Relaxed structures from a DFT study of an O vacancy near the interface of HfO2/SiO2 on Si(001)

They can include metastable forms and reference structures, such as a clean host or a free molecule. Learned potentials proposed many of the starting structures, and made any amorphous part.

A reaction's end (H6Hf33O129Si122), relaxed in HSE06:
290
Lattice="10.8885 0 0 0 10.8885 0 1.0762 -0.3654 37.9438" pbc="T T T"
O 2.871 2.733 0.17
O 8.335 8.12 0.201
Si 4.046 3.859 0.295
Si 9.468 9.283 0.254
Si 1.61 1.739 0.441
Si 2.016 7.074 0.375
Si 4.12 9.406 0.432
Si 7.209 6.987 0.488
Si 7.519 1.809 0.58
Si 9.19 3.581 0.627
Si 0.252 8.166 1.537
Si 2.842 0.062 1.631
Si 8.494 0.026 1.713
Si 5.685 2.79 1.663
Si 3.037 5.475 1.712
Si 5.648 8.205 1.746
Si 8.314 5.398 1.793
Si 0.114 2.772 1.867
Si 4.287 1.387 2.985
Si 9.797 6.806 2.988
Si 1.54 9.538 3.001
Si 7.049 9.58 3.048
Si 1.576 4.17 3.07
Si 4.356 6.808 3.124
Si 9.795 1.296 3.194
Si 6.94 4.114 3.159
Si 5.645 0.033 4.383
Si 2.941 2.749 4.376
Si 8.362 2.712 4.433
Si 0.225 5.5 4.433
Si 2.925 8.194 4.38
Si 8.419 8.172 4.365
Si 5.656 5.473 4.533
Si 0.269 10.841 4.494
Si 1.621 1.378 5.783
Si 6.997 1.369 5.776
Si 4.265 4.086 5.8
Si 9.748 4.096 5.765
Si 7.073 6.841 5.798
Si 1.582 6.85 5.775
Si 4.299 9.546 5.756
Si 9.749 9.5 5.793
Si 8.377 0.001 7.105
Si 0.227 2.732 7.122
Si 5.651 2.731 7.132
Si 2.923 5.477 7.127
Si 5.676 8.194 7.128
Si 2.966 0.021 7.151
Si 8.408 5.451 7.154
Si 0.221 8.161 7.157
Si 4.331 1.378 8.516
Si 9.732 1.362 8.466
Si 1.577 4.116 8.48
Si 7.015 4.083 8.488
Si 4.309 6.811 8.482
Si 9.761 6.806 8.527
Si 1.588 9.529 8.49
Si 7.043 9.548 8.493
Si 11.072 -0.022 9.816
Si 8.362 2.706 9.84
Si 2.97 2.785 9.822
Si 5.663 5.445 9.848
Si 2.968 8.181 9.848
Si 5.709 0.02 9.859
Si 11.116 5.441 9.873
Si 8.383 8.176 9.863
Si 1.58 1.378 11.056
Si 9.701 4.081 11.18
Si 1.604 6.817 11.206
Si 7.005 6.815 11.206
Si 4.374 9.529 11.193
Si 7.043 1.354 11.275
Si 4.332 4.104 11.258
Si 9.723 9.533 11.25
Si 2.986 0.086 12.385
Si 11.077 2.649 12.413
Si 5.69 2.726 12.64
Si 2.985 5.513 12.594
Si 8.357 5.462 12.553
Si 5.7 8.17 12.627
Si 11.125 8.169 12.561
Si 8.346 -0.047 12.679
Si 1.545 4.035 13.688
Si 1.692 9.599 13.722
Si 4.295 1.31 13.918
Si 9.805 1.314 13.904
Si 9.748 6.81 13.916
Si 7.032 4.119 13.999
Si 4.279 6.901 14.048
Si 7.026 9.47 14.142
Si 2.632 2.512 15.049
Si 10.948 5.171 15.048
Si 0.578 0.171 15.137
Si 8.74 2.96 15.154
Si 3.307 8.769 15.193
Si 5.117 10.394 15.213
Si 5.879 5.743 15.315
Si 8.261 7.835 15.455
O 1.579 1.381 15.577
O 9.852 4.074 15.639
O 7.075 6.76 15.751
H 0.84 5.788 16.142
O 3.036 3.33 16.392
O 8.174 2.186 16.474
O 11.224 10.232 16.535
H 5.388 -0.07 16.616
O 5.184 5.346 16.732
O 2.526 8.657 16.661
O 8.934 8.074 16.943
Si 1.312 9.35 17.504
Si 2.58 3.376 17.942
O 6.456 3.439 17.939
Si 7.878 2.667 17.987
O 10.054 5.899 17.997
O 1.068 3.983 18.087
Si 5.333 4.582 18.138
Si 9.825 7.49 18.179
O 11.265 8.221 18.179
O 2.638 1.889 18.542
O 9.216 3.466 18.463
O 3.828 4.181 18.62
Si 10.494 4.476 18.651
O 1.968 10.25 18.674
O 7.571 1.405 18.919
O 5.969 5.485 19.322
Si 2.042 0.751 19.499
O 9.087 7.742 19.624
O 11.416 1.231 19.874
O 6.678 10.049 19.998
O 10.679 4.68 20.231
Si 7.535 0.523 20.258
O 9.112 0.231 20.589
O 2.91 0.606 20.847
Si 6.356 5.123 20.854
Si 10.42 1.005 21.101
O 7.796 4.474 21.165
Si 9.223 7.938 21.227
Hf 5.972 8.753 21.299
O 5.232 4.106 21.467
O 6.991 1.262 21.579
O 6.33 6.59 21.55
O 3.229 5.748 21.728
O 4.112 8.199 21.653
O 10.327 8.935 21.698
Hf 9.699 4.424 21.861
O 10.073 2.38 21.954
O 7.844 8.444 21.999
O 9.339 6.523 22.062
O 2.775 3.164 22.211
Si 3.852 4.353 22.234
O 1.563 7.703 22.168
O 11.16 0.276 22.349
Si 3.044 7.223 22.347
O 5.486 10.181 22.629
Hf 3.063 1.035 22.763
H 8.425 10.38 22.941
O 11.242 4.789 23.207
Hf 0.734 9.227 23.152
Hf 7.585 6.618 23.323
O 2.664 9.946 23.322
Hf 6.577 0.881 23.479
O 4.816 1.877 23.525
H 8.404 10.281 23.69
O 1.566 1.82 23.812
O 3.828 4.572 23.895
O 6.447 5.003 23.85
Hf 10.423 1.514 24.022
O 8.392 2.039 23.983
O 8.846 4.887 23.991
O 3.409 7.28 24.028
O 5.907 7.634 24.066
Hf 1.82 3.836 24.206
Hf 4.514 9.263 24.276
O 11.478 7.818 24.676
O 10.604 10.538 24.724
Hf 10.438 6.036 24.777
O 8.755 7.42 24.788
Hf 7.484 3.63 25.029
Hf 5.036 5.939 25.003
O 6.3 10.21 24.962
O 3.729 0.337 25.146
O 10.939 3.007 25.364
O 6.533 1.752 25.482
O 1.393 5.493 25.476
Hf 4.511 2.229 25.698
O 2.686 3.063 25.924
O 5.564 4.044 26.012
Hf 2.19 7.36 26.02
O 3.738 8.83 26.127
O 6.667 6.307 26.339
O 3.754 6.056 26.522
Hf 7.262 -0.157 26.642
O 9.888 6.026 26.712
Hf 10.347 10.2 26.748
O 1.23 0.812 26.849
O 9.148 0.996 26.813
Hf 8.29 7.622 26.76
O 1.318 9.161 26.822
O 7.97 3.787 26.929
Hf 2.899 10.581 26.924
Hf 1.038 2.765 27.212
O 4.332 1.243 27.457
O 6.775 8.987 27.561
O 9.971 8.335 27.687
Hf 6.491 4.975 27.911
O 1.99 7.014 28.078
O 7.033 1.113 28.239
O 10.306 3.705 28.15
Hf 8.713 2.349 28.296
O 2.213 3.935 28.359
Hf 3.421 5.597 28.549
O 4.86 3.873 28.616
O 8.058 6.213 28.555
Hf 9.911 5.644 28.746
O 5.244 6.561 28.811
O 10.617 10.44 28.838
Hf 11.685 8.565 28.901
O 2.674 9.806 28.878
Hf 5.443 1.934 29.181
Hf 5.785 8.512 29.322
O 0.98 1.923 29.361
O 7.293 3.462 29.364
O 5.282 10.551 29.601
O 10.901 6.969 29.909
O 3.672 1.559 30.046
O 9.236 1.842 30.19
Hf 2.363 3.075 30.224
O 2.853 5.217 30.411
O 7.355 8.329 30.358
Hf 3.521 10.385 30.543
Hf 10.884 0.533 30.551
O 9.566 4.589 30.739
O 0.877 9.347 30.834
O 4.419 8.54 30.879
O 5.839 2.518 31.252
Hf 7.893 3.233 31.351
O 1.886 0.821 31.655
O 1.075 3.699 31.702
Si 7.694 8.445 31.927
Si 10.586 4.496 31.984
O 3.524 3.465 32.065
O 7.08 4.93 32.067
Hf 11.133 7.909 32.125
O 9.87 0.094 32.243
O 9.151 7.865 32.162
O 2.389 7.268 32.266
O 7.447 9.972 32.37
Si 4.814 2.629 32.52
Hf 2.525 5.244 32.481
O 11.228 5.86 32.537
O 7.842 1.73 32.611
O 6.502 7.597 32.727
O 3.216 9.865 32.73
Si 8.422 0.268 32.924
O 4.205 1.174 32.915
O 4.731 5.972 32.944
Hf 4.075 7.991 32.937
Si 2.715 0.491 33.027
O 9.798 3.625 33.118
Si 6.384 5.95 33.077
O 5.427 3.328 33.861
O 11.155 8.741 33.907
O 1.91 0.789 34.357
O 2.409 5.258 34.434
O 7.202 5.86 34.488
O 8.298 0.115 34.551
Si 10 3.467 34.772
O 3.444 7.654 34.805
O 11.518 2.904 35.123
O 9.259 7.484 35.239
O 8.797 2.545 35.286
O 9.643 4.941 35.318
O 3.488 2.545 35.36
Si 5.114 2.801 35.387
Si 2.456 6.516 35.442
Si 10.743 8.175 35.357
O 6.213 1.586 35.52
Si 1.959 1.964 35.48
Si 8.482 6.083 35.475
Si 7.827 1.272 35.571
O 11.843 7.057 35.727
O 5.442 3.799 36.636
O 10.781 9.253 36.6
O 1.875 1.27 36.94
O 2.872 5.941 36.904
O 7.85 6.033 36.969
O 8.159 0.81 37.072
H 10.746 3.632 37.239
H 5.844 9.616 37.167
O 4.111 7.913 37.904

A reaction's end (H6Hf33O129Si122), relaxed in HSE06:
290
Lattice="10.8885 0 0 0 10.8885 0 1.0762 -0.3654 37.9438" pbc="T T T"
O 2.873 2.727 0.162
O 8.337 8.112 0.192
Si 4.049 3.851 0.284
Si 9.47 9.276 0.251
Si 1.616 1.728 0.435
Si 2.022 7.071 0.367
Si 4.125 9.405 0.432
Si 7.211 6.979 0.476
Si 7.52 1.8 0.58
Si 9.191 3.572 0.624
Si 0.254 8.158 1.533
Si 2.846 0.057 1.633
Si 8.496 0.017 1.713
Si 5.685 2.784 1.659
Si 3.039 5.469 1.703
Si 5.652 8.196 1.741
Si 8.314 5.391 1.788
Si 0.117 2.762 1.86
Si 4.288 1.384 2.985
Si 9.797 6.799 2.984
Si 1.541 9.532 2.999
Si 7.05 9.571 3.046
Si 1.578 4.164 3.064
Si 4.356 6.801 3.119
Si 9.798 1.29 3.192
Si 6.94 4.109 3.155
Si 5.646 0.026 4.381
Si 2.942 2.745 4.374
Si 8.363 2.707 4.43
Si 0.226 5.493 4.428
Si 2.926 8.187 4.377
Si 8.42 8.165 4.364
Si 5.656 5.468 4.53
Si 0.27 10.835 4.493
Si 1.621 1.373 5.782
Si 6.997 1.363 5.775
Si 4.265 4.082 5.8
Si 9.748 4.091 5.763
Si 1.581 6.844 5.773
Si 7.072 6.836 5.797
Si 4.299 9.54 5.755
Si 9.749 9.495 5.792
Si 8.375 -0.004 7.106
Si 0.226 2.727 7.122
Si 5.651 2.727 7.131
Si 2.922 5.472 7.127
Si 5.675 8.189 7.128
Si 2.965 0.016 7.15
Si 8.407 5.446 7.153
Si 0.22 8.156 7.156
Si 4.329 1.374 8.516
Si 9.731 1.358 8.467
Si 1.575 4.112 8.482
Si 7.014 4.078 8.489
Si 4.308 6.808 8.483
Si 9.759 6.802 8.528
Si 1.586 9.525 8.49
Si 7.04 9.544 8.494
Si 11.07 -0.025 9.818
Si 8.36 2.701 9.843
Si 2.967 2.78 9.825
Si 5.661 5.441 9.849
Si 2.966 8.178 9.85
Si 5.706 0.018 9.862
Si 11.112 5.437 9.876
Si 8.381 8.173 9.864
Si 1.577 1.374 11.061
Si 9.699 4.076 11.185
Si 1.6 6.814 11.208
Si 7.001 6.812 11.208
Si 4.369 9.529 11.196
Si 7.04 1.351 11.278
Si 4.329 4.1 11.26
Si 9.72 9.531 11.253
Si 2.981 0.082 12.394
Si 11.075 2.645 12.421
Si 5.686 2.722 12.644
Si 2.981 5.51 12.596
Si 8.352 5.457 12.556
Si 5.696 8.169 12.627
Si 11.122 8.167 12.564
Si 8.343 -0.05 12.684
Si 1.545 4.032 13.696
Si 1.684 9.597 13.733
Si 4.291 1.307 13.925
Si 9.799 1.311 13.914
Si 9.745 6.806 13.914
Si 7.024 4.118 14.005
Si 4.272 6.904 14.048
Si 7.021 9.467 14.145
Si 2.631 2.51 15.062
Si 10.946 5.169 15.052
Si 0.572 0.169 15.153
Si 8.734 2.961 15.159
Si 3.298 8.766 15.204
Si 5.112 10.389 15.22
Si 5.869 5.748 15.316
Si 8.259 7.829 15.453
O 1.575 1.38 15.583
O 9.848 4.074 15.641
O 7.072 6.757 15.753
H 0.836 5.786 16.147
O 3.03 3.32 16.411
O 8.166 2.195 16.482
H 5.386 -0.074 16.622
O 11.228 10.239 16.557
O 5.159 5.372 16.732
O 2.518 8.65 16.673
O 8.94 8.065 16.937
Si 1.312 9.353 17.527
O 6.468 3.494 17.93
Si 7.87 2.688 17.992
Si 2.583 3.365 17.964
O 10.068 5.898 18.005
O 1.07 3.969 18.118
Si 5.322 4.61 18.139
Si 9.819 7.487 18.183
O 11.253 8.232 18.203
O 9.22 3.465 18.473
O 2.669 1.883 18.574
O 3.827 4.189 18.629
Si 10.496 4.475 18.671
O 1.991 10.243 18.693
O 7.516 1.438 18.92
O 5.94 5.521 19.328
Si 2.07 0.742 19.532
O 9.043 7.726 19.613
O 11.445 1.228 19.888
O 6.687 10.045 19.956
Si 7.547 0.517 20.233
O 10.665 4.691 20.252
O 9.131 0.219 20.478
Si 6.355 5.135 20.849
O 2.913 0.593 20.893
Si 10.399 1 21.071
O 7.791 4.475 21.13
Si 9.226 7.938 21.212
Hf 6.033 8.744 21.264
O 5.244 4.108 21.47
O 6.358 6.61 21.543
O 7.055 1.222 21.589
O 10.381 8.903 21.608
O 3.27 5.749 21.706
O 10.044 2.379 21.904
Hf 9.667 4.413 21.868
O 4.177 8.225 21.886
O 7.877 8.493 22.02
O 9.313 6.531 22.061
O 2.771 3.172 22.209
Si 3.862 4.343 22.235
O 1.579 7.688 22.16
O 11.054 0.258 22.356
Si 3.041 7.188 22.379
O 5.65 10.113 22.644
Hf 2.999 1.067 22.824
Hf 0.714 9.231 23.12
O 11.206 4.82 23.217
Hf 7.585 6.649 23.344
O 2.631 9.943 23.267
Hf 6.632 0.863 23.487
O 4.81 1.832 23.524
O 1.431 1.887 23.731
O 6.425 5.026 23.818
O 8.37 2.259 23.881
O 3.819 4.549 23.895
Hf 10.327 1.51 24.01
O 8.822 4.97 24.017
O 3.369 7.19 24.056
O 5.901 7.62 24.115
Hf 4.47 9.171 24.117
Hf 1.776 3.852 24.2
H 8.061 -0.033 24.573
O 11.474 7.828 24.663
O 10.665 10.536 24.72
Hf 10.432 6.065 24.791
O 8.749 7.448 24.823
Hf 7.466 3.69 25.013
Hf 5.016 5.919 25.008
O 3.39 0.532 25.082
O 5.834 10.305 25.111
O 10.898 3.001 25.374
O 6.538 1.792 25.46
O 1.366 5.495 25.495
Hf 4.474 2.226 25.636
O 2.657 3.09 25.913
O 5.531 4.055 26.014
Hf 2.182 7.37 26.016
O 3.667 8.871 26.011
H 8.637 9.54 26.042
O 6.693 6.264 26.329
Hf 7.211 -0.077 26.427
O 3.75 6.083 26.532
Hf 10.441 10.252 26.734
O 9.159 0.969 26.778
O 9.893 6.061 26.755
Hf 8.275 7.569 26.794
O 1.318 9.165 26.829
O 1.187 0.81 26.892
O 7.958 3.787 26.933
Hf 2.905 10.601 26.854
Hf 1.024 2.78 27.196
O 4.347 1.209 27.388
O 6.857 9.01 27.519
O 9.92 8.445 27.662
Hf 6.469 4.943 27.913
O 7.001 1.119 28.099
O 10.284 3.677 28.136
O 1.996 7.041 28.081
Hf 8.694 2.321 28.26
O 2.185 3.97 28.35
Hf 3.414 5.623 28.55
O 4.835 3.861 28.621
O 8.042 6.2 28.559
Hf 9.889 5.591 28.773
O 5.254 6.575 28.787
O 10.641 10.462 28.846
Hf 11.672 8.573 28.898
O 2.67 9.807 28.862
Hf 5.444 1.902 29.14
O 7.275 3.424 29.346
Hf 5.822 8.537 29.273
O 0.972 1.951 29.376
O 5.301 10.564 29.566
O 10.875 6.956 29.86
O 3.665 1.549 29.994
O 9.205 1.816 30.164
Hf 2.382 3.086 30.2
O 7.372 8.343 30.334
O 2.861 5.227 30.409
Hf 3.527 10.379 30.511
Hf 10.892 0.545 30.55
O 9.574 4.555 30.741
O 4.453 8.548 30.845
O 11.757 9.328 30.83
O 5.845 2.479 31.23
Hf 7.887 3.198 31.334
O 1.901 0.799 31.637
O 1.096 3.691 31.697
Si 7.706 8.437 31.906
O 3.545 3.455 32.039
Si 10.6 4.475 31.985
O 7.086 4.904 32.047
O 9.161 7.852 32.142
Hf 11.143 7.901 32.132
O 9.88 0.099 32.244
O 2.401 7.258 32.249
O 7.462 9.958 32.367
Si 4.826 2.609 32.502
Hf 2.544 5.232 32.475
O 11.234 5.851 32.521
O 7.844 1.717 32.616
O 6.515 7.578 32.694
O 3.225 9.847 32.707
Si 8.432 0.256 32.926
O 4.211 1.157 32.897
O 4.744 5.956 32.926
Hf 4.093 7.981 32.903
Si 2.726 0.47 33.01
O 9.82 3.603 33.12
Si 6.397 5.932 33.055
O 5.435 3.308 33.845
O 11.158 8.744 33.903
O 1.921 0.772 34.342
O 2.42 5.254 34.427
O 7.221 5.849 34.465
O 8.309 0.1 34.552
Si 10.015 3.451 34.774
O 3.468 7.648 34.778
O 11.533 2.886 35.123
O 9.275 7.47 35.229
O 3.499 2.526 35.347
O 8.811 2.53 35.287
O 9.655 4.927 35.313
Si 5.124 2.787 35.374
Si 2.477 6.518 35.427
Si 10.754 8.171 35.353
O 6.224 1.574 35.51
Si 1.972 1.942 35.471
Si 8.494 6.071 35.463
Si 7.837 1.26 35.57
O 11.866 7.063 35.713
O 5.448 3.785 36.623
O 10.785 9.246 36.597
O 1.889 1.247 36.93
O 2.89 5.944 36.89
O 7.855 6.026 36.954
O 8.162 0.798 37.072
H 10.745 3.621 37.235
H 5.848 9.617 37.169
O 4.113 7.915 37.901
